Relaxed structures: Si0.6875Ge0.3125/Si0.375Ge0.625 on Si(110)

Each layer is strained to the substrate's lattice, and an alloy is one quasirandom cell.

A superlattice of the two layers (Ge60Si68), relaxed in r2SCAN:
128
Lattice="7.682 0 0 0 10.864 0 0 0 31.533" pbc="T T T"
Si 1.942 4.05 0.94
Si 3.841 5.408 0.921
Si 0.001 0.004 0.952
Si 5.738 4.047 0.969
Ge 7.681 5.411 1.015
Si 1.915 9.524 0.994
Si 5.768 9.527 1.011
Si 3.842 10.848 1.015
Si 3.858 1.325 2.937
Si 7.665 1.344 2.874
Ge 1.924 2.712 2.912
Si 5.758 2.685 2.879
Si 0.007 6.811 2.947
Ge 3.835 6.806 2.855
Si 1.896 8.176 2.912
Si 5.787 8.164 2.921
Ge 5.803 4.061 4.83
Ge 3.822 5.432 4.85
Si 3.846 10.823 4.846
Si 1.885 4.085 4.86
Si 0.022 5.482 4.873
Si 1.937 9.479 4.864
Si 5.746 9.471 4.869
Ge 7.678 10.862 4.856
Si 0.005 1.319 6.846
Ge 3.837 1.292 6.822
Ge 1.896 2.732 6.819
Ge 5.786 2.709 6.845
Si 0.001 6.815 6.809
Ge 3.843 6.807 6.845
Si 1.9 8.181 6.83
Si 5.784 8.175 6.826
Si 1.937 4.085 8.772
Si 5.746 4.065 8.798
Si 3.845 5.41 8.771
Ge 7.68 5.457 8.781
Si 1.908 9.502 8.781
Si 5.777 9.499 8.773
Si 3.842 10.824 8.803
Si 0.002 10.859 8.776
Si 3.861 1.319 10.723
Si 7.663 1.343 10.693
Ge 1.922 2.71 10.715
Si 5.761 2.687 10.696
Si 0.004 6.817 10.742
Ge 3.839 6.81 10.691
Si 1.896 8.176 10.717
Si 5.788 8.169 10.711
Si 3.846 10.829 12.644
Ge 7.677 0.003 12.674
Si 1.884 4.082 12.663
Ge 5.803 4.055 12.653
Ge 3.822 5.424 12.676
Si 0.022 5.475 12.662
Si 1.935 9.49 12.662
Si 5.748 9.481 12.653
Ge 3.833 1.3 14.62
Ge 1.892 2.722 14.61
Si 0.003 6.816 14.59
Ge 3.841 6.83 14.644
Si 1.896 8.182 14.616
Si 5.788 8.169 14.592
Si 0.007 1.316 14.67
Ge 5.788 2.697 14.662
Si 0.002 0.029 16.62
Ge 1.913 4.069 16.621
Ge 3.842 5.476 16.649
Ge 7.68 5.504 16.585
Ge 1.911 9.496 16.626
Ge 5.772 9.512 16.569
Si 3.84 10.863 16.607
Ge 5.769 4.055 16.673
Ge 3.874 1.309 18.603
Ge 7.649 1.313 18.636
Ge 1.921 2.705 18.617
Ge 0.023 6.82 18.616
Si 1.916 8.211 18.644
Ge 5.764 8.227 18.635
Si 5.761 2.728 18.651
Ge 3.817 6.822 18.657
Si 0.005 0 20.639
Ge 1.922 4.022 20.642
Si 5.756 4.031 20.591
Ge 3.863 5.436 20.647
Ge 7.658 5.414 20.587
Si 1.92 9.528 20.581
Si 5.761 9.554 20.611
Si 3.836 10.853 20.595
Si 0.022 1.316 22.592
Ge 3.815 1.313 22.584
Si 1.895 2.681 22.598
Ge 5.786 2.704 22.572
Si 3.847 6.793 22.591
Ge 7.673 6.789 22.573
Ge 1.946 8.183 22.561
Ge 5.733 8.192 22.562
Si 0.001 0.04 24.563
Si 3.84 0.025 24.587
Ge 1.92 4.033 24.554
Ge 5.759 4.037 24.611
Ge 0.001 5.459 24.587
Ge 3.838 5.474 24.564
Ge 1.919 9.521 24.608
Ge 5.763 9.541 24.576
Ge 3.871 1.315 26.586
Ge 7.651 1.316 26.585
Ge 1.923 2.71 26.582
Si 5.757 2.727 26.602
Ge 0.027 6.814 26.59
Ge 3.813 6.815 26.588
Si 1.917 8.21 26.607
Ge 5.764 8.218 26.612
Si 5.756 4.037 28.536
Ge 1.923 4.026 28.607
Ge 3.863 5.443 28.587
Ge 7.658 5.422 28.567
Si 1.922 9.516 28.552
Si 5.76 9.541 28.595
Si 3.835 10.846 28.565
Si 0.006 10.859 28.589
Si 0.02 1.318 30.536
Ge 5.784 2.715 30.522
Ge 1.952 8.181 30.544
Ge 3.819 1.305 30.554
Si 1.899 2.688 30.572
Si 3.85 6.77 30.556
Ge 7.672 6.79 30.558
Ge 5.728 8.198 30.565
